Relaxed structures: Fm-3m Pt(100) on F-43m TiNiSn(100)

9 cells of Pt(100) on 4 of TiNiSn(100), with [01-1] along [01-1]; the film is strained by −0.2% and −0.2% in the plane and +0.4% along its normal. The learned potential PET-MAD placed the film on the substrate, for up to three pairs of terminations. DFT then relaxed up to 6 Å on each side of the interface, with the rest of the substrate held and the rest of the film rigid, and the same atoms of each slab alone.

The interface (Ni32Pt54Sn32Ti32), relaxed in r2SCAN+rVV10:
150
Lattice="0 8.3341 0 -8.3341 0 0 0 0 48" pbc="T T F"
Ni -4.166 2.084 6.93
Ni -8.333 6.252 6.93
Sn -0.001 0.18 8.018
Sn -0.002 3.988 8.017
Sn -4.168 4.347 8.018
Sn -4.17 8.155 8.017
Ti -6.125 2.088 8.273
Ti -2.209 2.086 8.273
Ti -6.377 6.253 8.273
Ti -1.958 6.255 8.273
Ni -6.251 0 9.614
Ni -6.25 4.166 9.614
Ni -2.084 4.167 9.614
Ni -2.083 8.333 9.614
Ti 0 0.001 11.063
Sn -6.25 2.082 11.12
Sn -2.087 2.082 11.12
Ti -4.167 4.168 11.063
Ti 0 4.165 11.062
Sn -6.254 6.249 11.12
Sn -2.083 6.249 11.12
Ti -4.167 8.332 11.062
Ni -4.167 2.084 12.561
Ni 0 2.084 12.561
Ni -4.167 6.251 12.561
Ni 0 6.251 12.561
Sn -4.167 0 14.034
Sn 0 0 14.034
Ti -6.251 2.084 14.034
Ti -2.084 2.084 14.034
Sn -4.167 4.167 14.034
Sn 0 4.167 14.034
Ti -6.251 6.251 14.034
Ti -2.084 6.251 14.034
Ni -6.251 0 15.507
Ni -2.084 0 15.507
Ni -6.251 4.167 15.507
Ni -2.084 4.167 15.507
Ti -4.167 0 16.981
Ti 0 0 16.981
Sn -6.251 2.084 16.981
Sn -2.084 2.084 16.981
Ti -4.167 4.167 16.981
Ti 0 4.167 16.981
Sn -6.251 6.251 16.981
Sn -2.084 6.251 16.981
Ni -4.167 2.084 18.454
Ni 0 2.084 18.454
Ni -4.167 6.251 18.454
Ni 0 6.251 18.454
Sn -4.167 0 19.927
Sn 0 0 19.927
Ti -6.251 2.084 19.927
Ti -2.084 2.084 19.927
Sn -4.167 4.167 19.927
Sn 0 4.167 19.927
Ti -6.251 6.251 19.927
Ti -2.084 6.251 19.927
Ni -6.251 0 21.4
Ni -2.084 0 21.4
Ni -6.251 4.167 21.4
Ni -2.084 4.167 21.4
Ti -4.167 0 22.874
Ti 0 0 22.874
Sn -6.251 2.084 22.874
Sn -2.084 2.084 22.874
Ti -4.167 4.167 22.874
Ti 0 4.167 22.874
Sn -6.251 6.251 22.874
Sn -2.084 6.251 22.874
Ni -4.167 2.084 24.347
Ni 0 2.084 24.347
Ni -4.167 6.251 24.347
Ni 0 6.251 24.347
Sn -0.015 0.009 25.828
Ti -6.246 2.085 25.76
Sn -4.149 4.175 25.82
Sn -0.016 4.165 25.824
Ti -6.251 6.262 25.78
Ti -2.079 6.266 25.809
Sn -4.146 0.003 25.88
Ti -2.092 2.091 25.852
Ni -6.26 0.003 27.248
Ni -6.248 4.216 27.222
Ni -2.063 0.081 27.34
Ni -2.084 4.17 27.337
Sn -6.044 2.109 28.583
Sn -6.256 6.277 28.659
Sn -2.204 6.319 28.695
Ti -8.252 0.159 28.802
Ti -4.125 4.094 28.834
Ti -0.007 4.308 28.806
Sn -1.988 2.114 28.891
Ti -4.233 8.326 29.231
Ni -7.986 2.388 29.971
Ni -4.303 5.946 30.094
Pt -0.089 6.491 30.266
Pt -6.062 4.068 30.97
Pt -6.002 1.283 31.15
Pt -3.251 1.315 31.101
Pt -3.245 3.995 31.26
Pt -2.569 7.045 31.349
Pt -0.62 0.72 31.355
Pt -0.592 4.111 31.399
Pt -6.084 6.993 31.38
Pt -4.595 5.468 33.125
Pt -7.417 2.644 33.158
Pt -4.65 2.673 33.217
Pt -7.398 5.442 33.207
Pt -4.516 8.234 33.192
Pt -1.851 2.599 33.299
Pt -7.373 8.22 33.331
Pt -1.828 5.439 33.377
Pt -1.798 8.2 33.537
Pt -5.975 1.291 35.219
Pt -3.248 4.042 35.236
Pt -0.417 4.038 35.248
Pt -5.996 4.058 35.196
Pt -5.958 6.819 35.198
Pt -3.247 1.294 35.279
Pt -0.395 1.296 35.295
Pt -3.248 6.797 35.293
Pt -0.376 6.792 35.304
Pt -7.37 2.66 37.205
Pt -4.592 2.66 37.205
Pt -1.814 2.66 37.205
Pt -7.37 5.438 37.205
Pt -4.592 5.438 37.205
Pt -1.814 5.438 37.205
Pt -7.37 8.216 37.205
Pt -4.592 8.216 37.205
Pt -1.814 8.216 37.205
Pt -5.981 1.271 39.171
Pt -3.203 1.271 39.171
Pt -0.425 1.271 39.171
Pt -5.981 4.049 39.171
Pt -3.203 4.049 39.171
Pt -0.425 4.049 39.171
Pt -5.981 6.827 39.171
Pt -3.203 6.827 39.171
Pt -0.425 6.827 39.171
Pt -7.369 2.662 41.089
Pt -4.591 2.662 41.089
Pt -1.813 2.662 41.089
Pt -7.369 5.44 41.089
Pt -4.591 5.44 41.089
Pt -1.813 5.44 41.089
Pt -7.369 8.218 41.089
Pt -4.591 8.218 41.089
Pt -1.813 8.218 41.089

The strained slab of Fm-3m Pt(100) alone (Pt54), relaxed in r2SCAN+rVV10:
54
Lattice="0 8.3341 0 -8.3341 0 0 0 0 23.04" pbc="T T F"
Pt -5.978 1.328 6.663
Pt -3.2 1.328 6.663
Pt -0.422 1.328 6.663
Pt -5.978 4.106 6.663
Pt -3.2 4.106 6.663
Pt -0.421 4.106 6.663
Pt -5.978 6.884 6.663
Pt -3.2 6.884 6.663
Pt -0.422 6.884 6.663
Pt -7.366 2.717 8.595
Pt -4.588 2.717 8.595
Pt -1.81 2.717 8.595
Pt -7.366 5.495 8.595
Pt -4.588 5.495 8.595
Pt -1.81 5.495 8.595
Pt -7.366 8.273 8.595
Pt -4.588 8.273 8.595
Pt -1.81 8.273 8.595
Pt -5.977 1.327 10.55
Pt -3.199 1.327 10.55
Pt -0.421 1.327 10.55
Pt -5.977 4.105 10.55
Pt -3.199 4.105 10.55
Pt -0.421 4.105 10.55
Pt -5.977 6.883 10.55
Pt -3.199 6.883 10.55
Pt -0.421 6.883 10.55
Pt -7.366 2.715 12.5
Pt -4.588 2.715 12.5
Pt -1.81 2.715 12.5
Pt -7.366 5.493 12.5
Pt -4.588 5.493 12.5
Pt -1.81 5.493 12.5
Pt -7.366 8.271 12.5
Pt -4.588 8.271 12.5
Pt -1.81 8.271 12.5
Pt -5.976 1.326 14.467
Pt -3.198 1.326 14.467
Pt -0.42 1.326 14.467
Pt -5.976 4.104 14.467
Pt -3.198 4.104 14.467
Pt -0.42 4.104 14.467
Pt -5.976 6.882 14.467
Pt -3.198 6.882 14.467
Pt -0.42 6.882 14.467
Pt -7.364 2.717 16.384
Pt -4.586 2.717 16.384
Pt -1.808 2.717 16.384
Pt -7.364 5.495 16.384
Pt -4.586 5.495 16.384
Pt -1.808 5.495 16.384
Pt -7.364 8.273 16.384
Pt -4.586 8.273 16.384
Pt -1.808 8.273 16.384
